Relaxed structures from a DFT study of Cu on Si's site in SiC (P63mc)

They can include metastable forms and reference structures, such as a clean host or a free molecule. Learned potentials proposed many of the starting structures, and made any amorphous part.

A periodic cell (C200CuSi199, charge -2, net moment 1 μB), relaxed in r2SCAN:
400
Lattice="15.3893 0 0 -7.6947 13.3275 0 0 0 20.1545" pbc="T T T"
Si -0.001 0.001 0.002
Si 3.077 0 0.001
Si 6.156 -0.001 0.001
Si 9.234 0 0.001
Si 12.312 0.001 0.002
Si -1.539 2.667 0.004
Si 1.538 2.665 0
Si 4.616 2.666 0.001
Si 7.695 2.666 0.001
Si 10.773 2.665 0
Si -3.078 5.331 0.004
Si -0.001 5.331 0.004
Si 3.078 5.332 0
Si 6.156 5.332 0.001
Si 9.233 5.332 0
Si -4.617 7.996 0.002
Si -1.539 7.995 0.003
Si 1.539 7.996 0.002
Si 4.617 7.997 0.002
Si 7.694 7.997 0.002
Si -6.156 10.662 0.002
Si -3.079 10.662 0
Si 0.001 10.662 0
Si 3.078 10.662 0.002
Si 6.155 10.663 0.002
C 0 0.001 1.889
C 3.078 0 1.888
C 6.156 -0.001 1.887
C 9.233 0 1.888
C 12.311 0.001 1.889
C -1.539 2.668 1.889
C 1.539 2.663 1.882
C 4.617 2.665 1.887
C 7.694 2.665 1.887
C 10.772 2.663 1.882
C 0.001 5.33 1.886
C 3.081 5.333 1.882
C 6.156 5.332 1.887
C 9.23 5.333 1.882
C 12.31 5.33 1.886
C -4.618 7.997 1.886
C -1.539 7.997 1.885
C 1.54 7.997 1.886
C 4.617 7.997 1.889
C 7.694 7.997 1.889
C -6.157 10.663 1.889
C -3.081 10.663 1.883
C 0.002 10.663 1.883
C 3.078 10.663 1.889
C 6.155 10.663 1.889
Si -0.001 1.781 2.524
Si 3.077 1.778 2.522
Si 6.156 1.777 2.521
Si 9.234 1.778 2.522
Si 12.312 1.781 2.524
Si -1.539 4.447 2.534
Si 1.543 4.441 2.52
Si 4.616 4.443 2.522
Si 7.695 4.443 2.522
Si 10.768 4.441 2.52
Si -3.078 7.107 2.527
Si 0 7.107 2.527
Si 3.076 7.107 2.523
Si 6.156 7.108 2.523
Si 9.235 7.107 2.523
Si -4.616 9.772 2.523
Si -1.539 9.776 2.517
Si 1.538 9.772 2.523
Si 4.616 9.774 2.523
Si 7.695 9.774 2.523
Si -6.156 12.44 2.523
Si -3.078 12.437 2.521
Si 0 12.437 2.521
Si 3.078 12.44 2.523
Si 6.156 12.441 2.523
C 0 1.781 4.416
C 3.079 1.775 4.413
C 6.156 1.775 4.413
C 9.232 1.775 4.413
C 12.311 1.781 4.416
C -1.539 4.449 4.417
C 1.551 4.438 4.392
C 4.62 4.442 4.412
C 7.691 4.442 4.412
C 10.76 4.438 4.392
C -3.082 7.11 4.407
C 0.004 7.11 4.407
C 3.079 7.108 4.414
C 6.155 7.108 4.416
C 9.232 7.108 4.414
C -4.618 9.774 4.414
C -1.539 9.783 4.394
C 1.54 9.774 4.414
C 4.617 9.774 4.416
C 7.694 9.775 4.416
C -6.157 12.44 4.416
C -3.079 12.439 4.413
C 0.001 12.439 4.413
C 3.079 12.44 4.416
C 6.156 12.441 4.416
Si 0 0.007 5.042
Si 3.079 0.001 5.04
Si 9.232 0.001 5.04
Si 12.311 0.007 5.042
Si -1.539 2.683 5.048
Si 1.54 2.674 5.041
Si 4.616 2.665 5.039
Si 7.695 2.665 5.039
Si 10.771 2.674 5.041
Si 3.075 5.327 5.044
Si 6.156 5.329 5.041
Si 9.236 5.327 5.044
Si -4.611 7.992 5.045
Si -1.539 7.992 5.048
Si 1.532 7.992 5.045
Si 4.614 7.995 5.042
Si 7.697 7.995 5.042
Si -6.154 10.662 5.041
Si -3.073 10.657 5.041
Si -0.005 10.657 5.041
Si 3.075 10.662 5.041
Si 6.155 10.664 5.041
Si -1.539 13.325 5.039
Si 0.006 5.336 5.069
Si 12.305 5.336 5.069
C -0.002 0.004 6.929
C 12.313 0.004 6.929
C -1.539 2.68 6.931
C 1.548 2.654 6.928
C 4.619 2.663 6.927
C 7.692 2.663 6.927
C 10.763 2.655 6.928
C 0.126 5.292 6.88
C 3.109 5.334 6.93
C 6.156 5.332 6.929
C 9.202 5.334 6.93
C 12.185 5.293 6.88
C 1.547 7.996 6.928
C 4.62 7.999 6.929
C 7.691 7.999 6.929
C 10.764 7.996 6.928
C -1.54 8.097 6.869
C -3.085 10.667 6.928
C 0.007 10.667 6.928
C 3.081 10.664 6.929
C 6.155 10.666 6.929
C 9.23 10.664 6.929
C -4.617 13.326 6.928
C -1.539 13.324 6.927
C 1.539 13.326 6.928
Si 1.533 6.203 7.55
Si 10.778 6.204 7.55
Si 1.541 0.893 7.556
Si 4.617 0.887 7.555
Si 7.694 0.887 7.555
Si 10.77 0.893 7.556
Si 13.85 0.91 7.556
Si 0.007 3.595 7.551
Si 3.077 3.56 7.553
Si 6.156 3.555 7.555
Si 9.234 3.56 7.553
Si 12.305 3.595 7.551
Cu -1.539 6.202 7.561
Si 4.622 6.218 7.557
Si 7.689 6.218 7.557
Si -3.065 8.86 7.552
Si -0.013 8.86 7.552
Si 3.072 8.882 7.556
Si 6.155 8.887 7.557
Si 9.238 8.882 7.556
Si -4.615 11.549 7.557
Si -1.539 11.541 7.554
Si 1.537 11.549 7.557
Si 4.617 11.556 7.557
Si 7.694 11.556 7.557
C 1.54 0.889 9.455
C 4.617 0.888 9.453
C 7.694 0.888 9.453
C 10.771 0.89 9.455
C 13.85 0.894 9.455
C 0.003 3.56 9.456
C 3.08 3.554 9.454
C 6.156 3.554 9.454
C 9.232 3.554 9.454
C 12.308 3.56 9.456
C 1.543 6.218 9.456
C 4.619 6.22 9.456
C 7.692 6.22 9.456
C 10.768 6.218 9.456
C -3.076 8.88 9.454
C -0.003 8.88 9.454
C 3.078 8.886 9.455
C 6.155 8.887 9.455
C 9.233 8.886 9.455
C -4.616 11.55 9.455
C -1.539 11.548 9.453
C 1.538 11.55 9.455
C 4.617 11.553 9.455
C 7.694 11.553 9.455
C -1.539 6.213 9.599
Si -0.001 0.006 10.072
Si 3.077 -0.001 10.073
Si 9.234 -0.001 10.073
Si 12.312 0.006 10.072
Si -1.539 2.683 10.066
Si 1.532 2.674 10.071
Si 4.614 2.667 10.073
Si 7.697 2.667 10.073
Si 10.779 2.675 10.071
Si -3.055 5.35 10.078
Si -0.023 5.35 10.078
Si 3.07 5.335 10.073
Si 6.156 5.333 10.075
Si 9.241 5.335 10.073
Si -4.609 7.988 10.068
Si -1.539 7.959 10.078
Si 1.53 7.988 10.068
Si 4.614 7.996 10.073
Si 7.697 7.997 10.073
Si -3.076 10.648 10.07
Si -0.003 10.648 10.07
Si -6.155 10.66 10.073
Si 3.076 10.66 10.073
Si 6.155 10.664 10.074
Si -1.539 13.323 10.072
C 0 0.002 11.966
C 3.078 0 11.966
C 6.156 -0.001 11.966
C 9.233 0 11.966
C 12.311 0.002 11.966
C -1.539 2.668 11.967
C 1.541 2.665 11.968
C 4.617 2.665 11.966
C 7.694 2.665 11.966
C 10.77 2.665 11.968
C 0.017 5.322 11.991
C 3.081 5.329 11.97
C 6.156 5.33 11.968
C 9.23 5.329 11.97
C 12.294 5.322 11.991
C -4.617 7.996 11.967
C -1.539 8.012 11.989
C 1.539 7.996 11.967
C 4.617 7.997 11.967
C 7.694 7.997 11.967
C -6.156 10.662 11.967
C -3.078 10.662 11.967
C 0 10.662 11.967
C 3.078 10.662 11.967
C 6.155 10.663 11.966
Si -0.001 1.782 12.592
Si 3.076 1.777 12.593
Si 6.156 1.776 12.593
Si 9.235 1.777 12.593
Si 12.312 1.782 12.592
Si -1.539 4.45 12.595
Si 1.54 4.442 12.604
Si 4.616 4.443 12.594
Si 7.695 4.443 12.594
Si 10.771 4.442 12.604
Si -3.074 7.104 12.595
Si -0.004 7.104 12.595
Si 3.074 7.107 12.593
Si 6.155 7.108 12.593
Si 9.237 7.107 12.593
Si -4.615 9.77 12.592
Si -1.539 9.772 12.602
Si 1.536 9.77 12.592
Si 4.616 9.773 12.593
Si 7.695 9.773 12.593
Si -6.156 12.44 12.593
Si -3.078 12.436 12.593
Si 0 12.436 12.593
Si 3.078 12.44 12.593
Si 6.156 12.441 12.593
C 0 1.778 14.493
C 3.079 1.776 14.493
C 6.156 1.776 14.492
C 9.232 1.776 14.493
C 12.311 1.778 14.493
C -1.539 4.442 14.499
C 1.545 4.439 14.503
C 4.618 4.442 14.494
C 7.693 4.442 14.494
C 10.766 4.439 14.503
C -3.079 7.109 14.499
C 0.001 7.109 14.499
C 3.078 7.107 14.494
C 6.156 7.108 14.492
C 9.233 7.107 14.494
C -4.617 9.774 14.493
C -1.539 9.779 14.501
C 1.539 9.774 14.493
C 4.617 9.774 14.492
C 7.694 9.774 14.492
C -6.156 12.439 14.492
C -3.078 12.439 14.492
C 0 12.439 14.492
C 3.078 12.439 14.492
C 6.156 12.44 14.492
Si 0 0.002 15.113
Si 3.078 0 15.113
Si 6.156 -0.001 15.113
Si 9.233 0 15.113
Si 12.311 0.002 15.113
Si -1.539 2.668 15.114
Si 1.54 2.665 15.117
Si 4.617 2.665 15.114
Si 7.694 2.665 15.114
Si 10.771 2.665 15.117
Si 0.001 5.33 15.115
Si 3.079 5.33 15.117
Si 6.156 5.33 15.114
Si 9.232 5.33 15.117
Si 12.31 5.33 15.115
Si -4.616 7.996 15.115
Si -1.539 7.997 15.114
Si 1.538 7.996 15.115
Si 4.616 7.996 15.113
Si 7.695 7.996 15.113
Si -6.155 10.662 15.113
Si -3.078 10.663 15.116
Si -0.001 10.663 15.116
Si 3.077 10.662 15.113
Si 6.156 10.662 15.113
C -0.001 0 17.004
C 3.077 0 17.004
C 6.156 0 17.004
C 9.234 0 17.004
C 12.312 0 17.004
C -1.539 2.665 17.006
C 1.539 2.664 17.007
C 4.617 2.665 17.004
C 7.694 2.665 17.004
C 10.772 2.664 17.007
C -3.079 5.331 17.006
C 0 5.331 17.006
C 3.079 5.332 17.007
C 6.156 5.331 17.004
C 9.232 5.332 17.007
C -4.618 7.997 17.006
C -1.539 7.997 17.006
C 1.54 7.997 17.006
C 4.617 7.997 17.004
C 7.694 7.997 17.004
C -6.157 10.662 17.004
C -3.079 10.663 17.006
C 0.001 10.663 17.006
C 3.078 10.662 17.004
C 6.156 10.662 17.004
Si 1.539 0.888 17.636
Si 4.616 0.888 17.635
Si 7.695 0.888 17.635
Si 10.772 0.888 17.636
Si 13.85 0.889 17.636
Si -0.001 3.554 17.637
Si 3.078 3.554 17.636
Si 6.156 3.554 17.635
Si 9.233 3.554 17.636
Si 12.312 3.554 17.637
Si -1.539 6.219 17.636
Si 1.538 6.22 17.636
Si 4.617 6.22 17.636
Si 7.694 6.22 17.636
Si 10.773 6.22 17.636
Si -3.078 8.884 17.636
Si 0 8.884 17.636
Si 3.078 8.885 17.636
Si 6.155 8.885 17.635
Si 9.233 8.885 17.636
Si -4.618 11.551 17.635
Si -1.539 11.55 17.635
Si 1.539 11.551 17.635
Si 4.617 11.551 17.635
Si 7.694 11.551 17.635
C 1.539 0.887 19.529
C 4.616 0.888 19.53
C 7.695 0.888 19.53
C 10.772 0.887 19.529
C 13.85 0.889 19.531
C 0 3.554 19.53
C 3.078 3.554 19.53
C 6.156 3.554 19.53
C 9.233 3.554 19.53
C 12.311 3.554 19.53
C -1.539 6.219 19.53
C 1.539 6.22 19.53
C 4.618 6.221 19.529
C 7.693 6.221 19.529
C 10.772 6.22 19.53
C -3.079 8.885 19.53
C 0 8.885 19.53
C 3.079 8.886 19.53
C 6.156 8.886 19.531
C 9.232 8.886 19.53
C -4.618 11.551 19.529
C -1.539 11.551 19.529
C 1.54 11.551 19.529
C 4.617 11.551 19.531
C 7.694 11.551 19.531
